Relaxed structures: AlAs0.4375P0.5625/GaAs0.5625P0.4375 on GaAs0.9375Sb0.0625(001)

Each layer is strained to the substrate's lattice, and an alloy is one quasirandom cell.

Bulk AlAs0.4375P0.5625, strained in its (001) plane (16 Al, 7 As and 9 P atoms), relaxed in r2SCAN+rVV10:
32
Lattice="8.0327 0 0 0 8.0327 0 0 0 10.8315" pbc="T T T"
Al 4.026 4.065 0.715
Al 4.065 7.984 0.68
Al 7.983 8.03 0.725
Al 8.025 4.02 0.759
P 2.023 4.032 2.055
P 6.01 4.03 2.055
As 2.022 8.019 2.056
P 6.009 8.018 2.059
Al 5.977 2.011 3.343
Al 2.058 2.051 3.396
Al 2.011 5.984 3.44
Al 6.021 6.021 3.386
P 4.039 2.015 4.729
As 8.013 2.015 4.727
P 4.037 6.017 4.726
P 8.011 6.017 4.723
Al 4.068 4.019 6.045
Al 4.061 8.03 6.035
Al 7.981 4.065 6.089
Al 7.987 7.983 6.079
As 2.022 4.031 7.419
P 6.01 4.031 7.425
As 2.022 8.017 7.418
P 6.009 8.018 7.423
Al 6.021 2.014 8.72
Al 2.01 2.008 8.8
Al 2.057 6.025 8.845
Al 5.977 6.018 8.765
As 4.039 2.016 10.17
As 8.009 2.017 10.167
P 4.04 6.017 10.167
As 8.011 6.017 10.164

A superlattice of the two layers (24 Al, 24 As, 24 Ga and 24 P atoms), relaxed in r2SCAN:
96
Lattice="8.0327 0 0 0 8.0327 0 0 0 32.5783" pbc="T T T"
Al 4.026 4.065 0.706
Al 4.055 7.984 0.684
Al 7.992 8.03 0.729
Al 8.025 4.02 0.75
P 2.023 4.032 2.046
P 6.01 4.03 2.046
As 2.022 8.019 2.065
P 6.009 8.019 2.052
Al 5.978 2.012 3.338
Al 2.058 2.053 3.395
Al 2.011 5.982 3.437
Al 6.021 6.02 3.381
P 4.04 2.017 4.724
As 8.012 2.016 4.723
P 4.038 6.016 4.722
P 8.01 6.016 4.72
Al 4.068 4.02 6.041
Al 4.061 8.029 6.03
Al 7.98 4.065 6.085
Al 7.987 7.983 6.073
As 2.022 4.031 7.415
P 6.009 4.031 7.42
As 2.022 8.018 7.413
P 6.009 8.018 7.417
Al 6.021 2.014 8.716
Al 2.01 2.008 8.795
Al 2.058 6.025 8.84
Al 5.977 6.018 8.759
As 4.04 2.017 10.164
As 8.008 2.017 10.161
P 4.041 6.016 10.162
As 8.01 6.016 10.158
Al 4.027 4.064 11.542
Al 4.068 7.985 11.504
Al 7.98 8.03 11.548
Al 8.023 4.02 11.585
P 2.023 4.032 12.88
P 6.011 4.031 12.884
As 2.022 8.02 12.866
P 6.009 8.018 12.888
Al 2.059 2.043 14.207
Al 5.977 2.012 14.172
Al 2.011 5.993 14.25
Al 6.021 6.021 14.216
P 4.029 2.009 15.54
As 8.023 2.008 15.539
P 4.027 6.024 15.538
P 8.021 6.024 15.537
Ga 4.026 4.018 16.841
Ga 8.025 4.069 16.887
Ga 4.057 8.03 16.868
Ga 7.991 7.981 16.91
P 6.01 8.017 18.242
As 2.024 4.031 18.266
As 6.01 4.029 18.264
As 2.021 8.018 18.263
Ga 2.01 2.005 19.647
Ga 6.021 1.958 19.583
Ga 5.974 6.072 19.627
Ga 2.063 6.028 19.692
As 4.04 2 21.018
As 8.008 1.999 21.017
P 4.043 6.034 21.016
As 8.011 6.033 21.014
Ga 7.975 4.019 22.412
Ga 4.073 4.069 22.368
Ga 4.066 7.981 22.38
Ga 7.982 8.03 22.426
As 2.022 4.03 23.745
As 2.022 8.019 23.747
P 6.009 4.031 23.752
P 6.009 8.019 23.754
Ga 5.974 2.009 25.045
Ga 2.062 2.001 25.122
Ga 6.021 6.024 25.089
Ga 2.01 6.032 25.166
P 4.04 2.001 26.437
As 8.013 2.001 26.437
P 4.037 6.031 26.436
P 8.011 6.033 26.435
Ga 4.027 4.019 27.728
Ga 8.023 4.07 27.772
Ga 4.07 8.029 27.763
Ga 7.978 7.98 27.808
As 2.023 4.032 29.145
As 6.01 4.03 29.149
As 2.022 8.018 29.14
P 6.009 8.016 29.158
Ga 2.01 2.005 30.526
Ga 6.022 1.967 30.486
Ga 5.973 6.062 30.533
Ga 2.061 6.029 30.573
As 4.029 2.007 31.917
As 8.019 2.008 31.915
P 4.031 6.026 31.917
As 8.02 6.025 31.914
